Relaxed surfaces of Pd13Na3Si2 (P4/mmm)

Miller indices refer to the conventional cell with roughly a = 4.0 Å, c = 17.9 Å. A slab's termination, or an adsorbate's site, needn't be the most stable one. Unless it was free, the lattice is the bulk crystal's, which may come from another functional.

A (001) slab (6 Na, 26 Pd and 4 Si atoms, net moment 1.3 μB), relaxed in r2SCAN with the first 16 atoms held:
36
Lattice="5.608 0 0 0 5.608 0 0 0 30.661" pbc="T T F"
Pd 1.402 1.402 12.283
Pd 4.206 1.402 12.283
Pd 1.402 4.206 12.283
Pd 4.206 4.206 12.283
Na 2.804 0 14.336
Na 0 2.804 14.336
Pd 0 0 14.382
Pd 2.804 2.804 14.382
Pd 1.402 1.402 16.367
Pd 4.206 1.402 16.367
Pd 1.402 4.206 16.367
Pd 4.206 4.206 16.367
Pd 0 0 18.352
Na 2.804 0 18.398
Na 0 2.804 18.398
Pd 2.804 2.804 18.352
Na 2.804 0 6.929
Na 0 2.804 6.929
Pd 0 0 7.766
Pd 2.804 2.804 7.766
Pd 3.842 1.038 9.552
Pd 1.038 1.766 9.552
Pd 4.57 3.842 9.552
Pd 1.766 4.57 9.552
Si 0 0 10.869
Si 2.804 2.804 10.869
Pd 1.494 1.31 20.464
Pd 4.298 1.494 20.464
Pd 1.31 4.114 20.464
Pd 4.114 4.298 20.464
Si 0 0 21.864
Si 2.804 2.804 21.864
Pd 3.803 0.999 23.134
Pd 0.999 1.805 23.134
Pd 4.609 3.803 23.134
Pd 1.805 4.609 23.134

A (001) slab (6 Na, 26 Pd and 4 Si atoms, net moment 1.8 μB), relaxed in r2SCAN with the first 14 atoms held:
36
Lattice="5.608 0 0 0 5.608 0 0 0 30.6816" pbc="T T F"
Pd 1.402 1.402 13.525
Pd 4.206 1.402 13.525
Pd 1.402 4.206 13.525
Pd 4.206 4.206 13.525
Si 0 0 14.928
Si 2.804 2.804 14.928
Pd 1.402 1.402 16.325
Pd 4.206 1.402 16.325
Pd 1.402 4.206 16.325
Pd 4.206 4.206 16.325
Pd 0 0 18.398
Na 2.804 0 18.398
Na 0 2.804 18.398
Pd 2.804 2.804 18.398
Na 2.804 0 7.064
Na 0 2.804 7.064
Pd 0 0 7.675
Pd 2.804 2.804 7.675
Pd 1.402 1.402 9.452
Pd 4.206 1.402 9.452
Pd 1.402 4.206 9.452
Pd 4.206 4.206 9.452
Pd 0 0 11.424
Pd 2.804 2.804 11.424
Na 2.804 0 11.48
Na 0 2.804 11.48
Pd 1.519 1.285 20.493
Pd 4.323 1.519 20.493
Pd 1.285 4.089 20.493
Pd 4.089 4.323 20.493
Si 0 0 21.889
Si 2.804 2.804 21.889
Pd 3.802 0.998 23.152
Pd 0.998 1.806 23.152
Pd 4.61 3.802 23.152
Pd 1.806 4.61 23.152

A (115) slab (15 Na, 65 Pd and 10 Si atoms, net moment 4.4 μB), relaxed in r2SCAN:
90
Lattice="5.608 0 0 2.804 22.7482 0 0 0 24.2703" pbc="T T F"
Na 2.804 12.47 6.972
Na 2.804 3.604 7.208
Na 5.608 17.496 7.254
Pd 1.37 9.927 7.544
Pd 4.238 9.927 7.544
Pd 1.369 0.983 7.588
Pd 4.239 0.983 7.588
Pd 5.608 12.535 7.689
Pd 5.608 3.669 7.818
Pd 4.191 14.954 7.759
Pd 7.025 14.954 7.759
Pd 1.373 6.188 7.92
Pd 4.235 6.188 7.92
Si 2.804 8.101 7.892
Pd 2.804 17.451 7.914
Pd 4.17 20.002 8.026
Pd 7.046 20.002 8.026
Si 5.608 21.914 7.958
Pd 2.804 1.905 9.791
Pd 1.382 8.287 9.784
Pd 4.226 8.287 9.784
Pd 2.804 10.829 9.751
Pd 4.186 22.117 9.845
Pd 7.03 22.117 9.845
Na 5.608 1.885 9.925
Si 5.608 6.308 9.926
Na 5.608 10.775 9.853
Pd 4.177 13.224 9.868
Pd 7.039 13.224 9.868
Pd 5.608 15.739 9.957
Si 2.804 20.146 10.038
Pd 1.427 4.389 10.06
Pd 4.181 4.389 10.06
Na 2.804 15.726 10.051
Pd 4.229 18.21 10.166
Pd 6.987 18.21 10.166
Pd 1.399 6.537 11.906
Pd 4.209 6.537 11.906
Pd 4.207 20.367 12.01
Pd 7.009 20.367 12.01
Na 2.804 0.141 12.135
Pd 5.608 0.141 12.135
Si 2.804 4.596 12.087
Na 2.804 9.058 12.093
Pd 5.608 9.093 12.115
Pd 4.206 11.515 12.135
Pd 7.01 11.515 12.135
Pd 2.804 13.937 12.156
Na 5.608 13.972 12.177
Si 5.608 18.435 12.183
Pd 1.403 2.663 12.26
Pd 4.205 2.663 12.26
Pd 4.203 16.493 12.364
Pd 7.013 16.493 12.364
Pd 1.425 4.82 14.104
Pd 4.183 4.82 14.104
Si 5.608 2.885 14.232
Na 5.608 7.305 14.219
Pd 4.231 18.641 14.211
Pd 6.985 18.641 14.211
Pd 2.804 7.292 14.313
Si 2.804 16.722 14.344
Na 2.804 21.146 14.345
Pd 1.382 0.913 14.426
Pd 4.226 0.913 14.426
Pd 1.373 9.806 14.402
Pd 4.235 9.806 14.402
Na 2.804 12.255 14.417
Pd 5.608 12.201 14.519
Pd 4.186 14.743 14.486
Pd 7.03 14.743 14.486
Pd 5.608 21.126 14.479
Pd 1.366 3.028 16.244
Pd 4.242 3.028 16.244
Si 2.804 1.116 16.312
Pd 5.608 5.58 16.356
Si 5.608 14.929 16.378
Pd 4.177 16.843 16.35
Pd 7.039 16.843 16.35
Pd 1.387 8.077 16.511
Pd 4.221 8.077 16.511
Pd 2.804 19.361 16.453
Pd 2.804 10.495 16.582
Pd 4.174 13.104 16.727
Pd 7.042 13.104 16.727
Pd 4.173 22.048 16.682
Pd 7.043 22.048 16.682
Na 2.804 5.534 17.017
Na 5.608 19.426 17.062
Na 5.608 10.56 17.298
